Relaxed structures: Fm-3m TiN(100) on I41/amd YPO4(110)

10 cells of TiN(100) on 3 of YPO4(110), with [01-1] along [001]; the film is strained by +0.6% and −2.7% in the plane and +0.6% along its normal. The learned potential PET-MAD placed the film on the substrate, for up to three pairs of terminations. DFT then relaxed up to 6 Å on each side of the interface, with the rest of the substrate held and the rest of the film rigid, and the same atoms of each slab alone.

The interface (60 N, 96 O, 24 P, 60 Ti and 24 Y atoms), relaxed in r2SCAN+rVV10:
264
Lattice="3.1755 5.1166 0 -13.9543 5.1166 0 0 0 44.8" pbc="T T F"
O -1.206 1.251 6.591
O -7.025 3.856 6.58
O -1.315 3.855 6.58
O -9.451 6.368 6.591
O -3.741 6.368 6.591
O -9.56 8.972 6.58
P -1.267 2.556 7.384
P -9.511 7.673 7.384
P -3.801 7.673 7.384
Y -11.103 5.115 7.587
Y -5.393 5.115 7.587
Y 0.317 5.115 7.587
O -2.545 2.28 8.275
O -5.708 2.838 8.286
O 0.002 2.838 8.286
O -10.789 7.397 8.275
O -5.079 7.397 8.275
O -8.243 7.955 8.286
O -9.491 4.772 9.103
O -3.781 4.772 9.103
O 1.929 4.772 9.103
O -12.714 5.463 9.098
O -7.004 5.463 9.098
O -1.294 5.463 9.098
P -0.001 0.001 9.943
Y -4.122 2.558 9.914
Y 1.588 2.558 9.914
P -8.246 5.117 9.943
P -2.536 5.117 9.943
Y -6.657 7.675 9.914
O -0.208 1.264 10.792
O -8.035 3.852 10.789
O -2.326 3.852 10.789
O -8.452 6.381 10.792
O -2.742 6.381 10.792
O -10.57 8.969 10.789
O -3.069 1.261 11.509
O -5.175 3.855 11.51
O 0.535 3.855 11.51
O -11.313 6.378 11.509
O -5.603 6.378 11.509
O -7.71 8.971 11.51
Y -6.977 2.558 12.366
Y -1.267 2.558 12.366
P -11.099 5.117 12.366
P -5.389 5.117 12.366
P 0.32 5.117 12.366
Y -9.512 7.675 12.366
O -12.327 4.753 13.217
O -6.617 4.753 13.217
O -0.907 4.753 13.217
O -9.872 5.481 13.217
O -4.162 5.481 13.217
O 1.548 5.481 13.217
O -5.35 2.194 13.941
O 0.36 2.194 13.941
O -2.895 2.922 13.941
O -7.884 7.311 13.941
O -11.139 8.039 13.941
O -5.429 8.039 13.941
Y 0 0 14.792
P -4.122 2.558 14.792
P 1.588 2.558 14.792
Y -8.244 5.117 14.792
Y -2.534 5.117 14.792
P -6.657 7.675 14.792
O -10.051 3.82 15.643
O -4.341 3.82 15.643
O 1.369 3.82 15.643
O -12.148 6.413 15.643
O -6.438 6.413 15.643
O -0.728 6.413 15.643
O -1.049 1.297 16.367
O -7.196 3.82 16.367
O -1.486 3.82 16.367
O -9.293 6.413 16.367
O -3.583 6.413 16.367
O -9.73 8.936 16.367
P -6.977 2.558 17.218
P -1.267 2.558 17.218
Y -11.099 5.117 17.218
Y -5.389 5.117 17.218
Y 0.32 5.117 17.218
P -9.512 7.675 17.218
O -2.495 2.194 18.069
O -5.75 2.922 18.069
O -0.04 2.922 18.069
O -10.739 7.311 18.069
O -5.029 7.311 18.069
O -8.284 8.039 18.069
O -9.472 4.753 18.792
O -3.762 4.753 18.792
O 1.948 4.753 18.792
O -12.727 5.481 18.792
O -7.017 5.481 18.792
O -1.307 5.481 18.792
P 0 0 19.643
Y -4.122 2.558 19.643
Y 1.588 2.558 19.643
P -8.244 5.117 19.643
P -2.534 5.117 19.643
Y -6.657 7.675 19.643
O -0.214 1.263 20.497
O -2.315 3.846 20.483
O -8.027 3.858 20.507
O -8.464 6.387 20.482
O -2.752 6.375 20.507
O -10.565 8.97 20.497
O -3.065 1.274 21.219
O 0.543 3.867 21.207
O -11.323 6.368 21.206
O -7.715 8.961 21.217
O -5.161 3.853 21.294
O -5.618 6.381 21.294
Y -1.268 2.578 22.041
Y -9.512 7.656 22.04
Y -6.977 2.558 22.133
P -11.099 5.11 22.065
P 0.32 5.124 22.066
P -5.39 5.117 22.156
O -12.34 4.758 22.916
O -0.921 4.765 22.9
O -9.858 5.469 22.898
O 1.561 5.476 22.916
O -6.627 4.739 23.003
O -4.152 5.494 23.002
O -2.835 2.94 23.634
O -7.944 7.294 23.63
O 0.317 2.316 23.655
O -11.095 7.919 23.655
O -5.358 2.198 23.762
O -5.421 8.035 23.763
Y 0.001 0.001 24.444
P -4.038 2.521 24.526
P 1.588 2.56 24.506
P -6.743 7.714 24.524
Y -8.325 5.143 24.576
Y -2.456 5.092 24.577
O -10.199 3.928 25.229
O -0.582 6.309 25.234
O -4.199 3.798 25.377
O 1.596 3.837 25.363
O -12.376 6.4 25.362
O -6.587 6.44 25.378
N -2.139 4.866 27.214
N -8.658 5.383 27.214
N -1.244 0.805 27.338
N -9.553 9.444 27.337
N -6.201 3.832 27.448
N 0.318 3.325 27.545
Ti -4.203 4.303 27.528
Ti -10.683 4.811 27.525
Ti -0.113 5.439 27.523
Ti -6.593 5.945 27.529
N -4.596 6.417 27.451
N -11.114 6.924 27.547
N -3.721 2.318 27.609
Ti -1.666 2.813 27.61
Ti -8.206 3.323 27.643
Ti 2.31 3.848 27.559
Ti -13.107 6.4 27.56
Ti -2.592 6.926 27.643
Ti -9.13 7.435 27.61
N -7.076 7.931 27.609
Ti -1.242 0.766 29.595
N 0.785 1.288 29.587
N -1.683 2.82 29.581
N -8.215 3.332 29.601
Ti 0.34 3.334 29.628
N 2.372 3.844 29.587
Ti -6.186 3.871 29.631
N -4.159 4.355 29.586
N -10.694 4.867 29.566
Ti -2.134 4.866 29.596
Ti -8.663 5.384 29.597
N -0.103 5.382 29.566
N -6.638 5.894 29.586
Ti -4.611 6.379 29.631
Ti -11.136 6.915 29.628
N -2.582 6.917 29.601
N -9.114 7.429 29.581
Ti -9.556 9.483 29.595
Ti -3.715 2.317 29.661
Ti -7.082 7.932 29.661
N -1.246 0.778 31.734
Ti 0.79 1.282 31.681
Ti -1.69 2.824 31.688
Ti -8.227 3.339 31.692
N 0.344 3.333 31.748
N -6.19 3.842 31.748
Ti 2.367 3.85 31.682
Ti -4.163 4.357 31.69
Ti -10.698 4.868 31.687
N -2.13 4.868 31.732
N -8.667 5.381 31.732
Ti -0.099 5.381 31.687
Ti -6.634 5.892 31.691
N -4.607 6.407 31.748
N -11.141 6.916 31.748
Ti -2.57 6.911 31.691
Ti -9.107 7.426 31.688
N -9.551 9.471 31.734
N -3.718 2.31 31.762
N -7.079 7.94 31.762
N 0.786 1.286 33.827
N -1.687 2.821 33.827
N -8.222 3.333 33.827
N 2.374 3.845 33.827
N -4.161 4.356 33.827
N -10.695 4.868 33.827
N -0.1 5.38 33.827
N -6.634 5.891 33.827
N -2.573 6.915 33.827
N -9.107 7.426 33.827
Ti -1.246 0.776 33.857
Ti -3.719 2.311 33.857
Ti 0.342 3.335 33.857
Ti -6.193 3.846 33.857
Ti -2.132 4.87 33.857
Ti -8.666 5.381 33.857
Ti -4.605 6.404 33.857
Ti -11.139 6.916 33.857
Ti -7.078 7.939 33.857
Ti -9.552 9.474 33.857
Ti 0.784 1.286 35.944
Ti -1.689 2.821 35.944
Ti -8.224 3.333 35.944
Ti 2.372 3.844 35.944
Ti -4.162 4.356 35.944
Ti -10.697 4.868 35.944
Ti -0.102 5.379 35.944
Ti -6.636 5.891 35.944
Ti -2.575 6.914 35.944
Ti -9.109 7.426 35.944
N -1.245 0.774 35.965
N -3.718 2.309 35.965
N 0.343 3.332 35.965
N -6.191 3.844 35.965
N -2.13 4.867 35.965
N -8.665 5.379 35.965
N -4.604 6.402 35.965
N -11.138 6.914 35.965
N -7.077 7.937 35.965
N -9.55 9.472 35.965
Ti -1.245 0.774 37.955
Ti -3.718 2.309 37.955
Ti 0.343 3.333 37.955
Ti -6.191 3.844 37.955
Ti -2.131 4.867 37.955
Ti -8.665 5.379 37.955
Ti -4.604 6.402 37.955
Ti -11.138 6.914 37.955
Ti -7.077 7.937 37.955
Ti -9.55 9.472 37.955
N 0.786 1.288 38.149
N -1.687 2.823 38.149
N -8.222 3.335 38.149
N 2.374 3.846 38.149
N -4.161 4.358 38.149
N -10.695 4.87 38.149
N -0.1 5.381 38.149
N -6.634 5.893 38.149
N -2.573 6.916 38.149
N -9.107 7.428 38.149

The strained slab of Fm-3m TiN(100) alone (60 N and 60 Ti atoms), relaxed in r2SCAN+rVV10:
120
Lattice="3.1755 5.1166 0 -13.9543 5.1166 0 0 0 24" pbc="T T F"
N -1.247 0.782 6.649
N -3.72 2.317 6.649
N 0.341 3.34 6.649
N -6.194 3.852 6.649
N -2.133 4.875 6.649
N -8.667 5.387 6.649
N -4.606 6.41 6.649
N -11.14 6.922 6.649
N -7.079 7.945 6.648
N -9.552 9.48 6.649
Ti 0.784 1.293 6.83
Ti -1.69 2.828 6.83
Ti -8.224 3.34 6.83
Ti 2.372 3.852 6.83
Ti -4.163 4.363 6.83
Ti -10.697 4.875 6.83
Ti -0.102 5.387 6.83
Ti -6.636 5.898 6.83
Ti -2.575 6.922 6.83
Ti -9.11 7.433 6.83
N 0.784 1.294 8.808
N -1.69 2.828 8.808
N -8.224 3.34 8.808
N 2.372 3.852 8.808
N -4.163 4.363 8.809
N -10.697 4.875 8.808
N -0.102 5.387 8.808
N -6.636 5.899 8.809
N -2.575 6.922 8.808
N -9.11 7.433 8.808
Ti -1.247 0.782 8.851
Ti -3.72 2.317 8.851
Ti 0.341 3.34 8.851
Ti -6.193 3.852 8.852
Ti -2.132 4.875 8.851
Ti -8.666 5.387 8.851
Ti -4.606 6.41 8.851
Ti -11.14 6.922 8.851
Ti -7.079 7.945 8.851
Ti -9.552 9.48 8.851
Ti 0.784 1.293 10.902
Ti -1.689 2.828 10.902
Ti -8.223 3.34 10.902
Ti 2.372 3.851 10.902
Ti -4.162 4.363 10.902
Ti -10.697 4.875 10.902
Ti -0.101 5.386 10.902
Ti -6.636 5.898 10.902
Ti -2.575 6.921 10.902
Ti -9.109 7.433 10.902
N -1.246 0.782 10.97
N -3.72 2.317 10.97
N 0.341 3.34 10.97
N -6.193 3.852 10.97
N -2.132 4.875 10.97
N -8.666 5.387 10.97
N -4.605 6.41 10.97
N -11.14 6.922 10.97
N -7.079 7.945 10.97
N -9.552 9.48 10.97
N 0.785 1.293 13.048
N -1.688 2.828 13.048
N -8.223 3.34 13.048
N 2.373 3.851 13.048
N -4.162 4.363 13.048
N -10.696 4.875 13.048
N -0.101 5.386 13.048
N -6.635 5.898 13.048
N -2.574 6.921 13.048
N -9.108 7.433 13.048
Ti -1.247 0.783 13.078
Ti -3.72 2.318 13.078
Ti 0.341 3.341 13.078
Ti -6.194 3.853 13.078
Ti -2.133 4.876 13.078
Ti -8.667 5.388 13.078
Ti -4.606 6.411 13.078
Ti -11.14 6.923 13.078
Ti -7.079 7.946 13.078
Ti -9.553 9.481 13.078
N -1.246 0.78 15.186
Ti 0.783 1.292 15.166
N -3.719 2.316 15.186
Ti -1.69 2.828 15.166
Ti -8.225 3.339 15.166
N 0.342 3.339 15.186
N -6.192 3.85 15.186
Ti 2.371 3.851 15.166
Ti -4.163 4.362 15.166
Ti -10.698 4.874 15.166
N -2.131 4.874 15.186
N -8.666 5.385 15.186
Ti -0.102 5.386 15.166
Ti -6.637 5.897 15.166
N -4.604 6.409 15.186
N -11.139 6.92 15.186
Ti -2.576 6.921 15.166
Ti -9.11 7.432 15.166
N -7.078 7.944 15.186
N -9.551 9.479 15.186
Ti -1.246 0.781 17.177
Ti -3.719 2.316 17.177
Ti 0.342 3.339 17.177
Ti -6.192 3.851 17.177
Ti -2.131 4.874 17.177
Ti -8.666 5.386 17.177
Ti -4.605 6.409 17.177
Ti -11.139 6.921 17.177
Ti -7.078 7.944 17.177
Ti -9.551 9.479 17.177
N 0.785 1.294 17.37
N -1.688 2.829 17.37
N -8.223 3.341 17.37
N 2.373 3.853 17.37
N -4.162 4.364 17.37
N -10.696 4.876 17.37
N -0.1 5.388 17.37
N -6.635 5.899 17.37
N -2.574 6.923 17.37
N -9.108 7.434 17.37
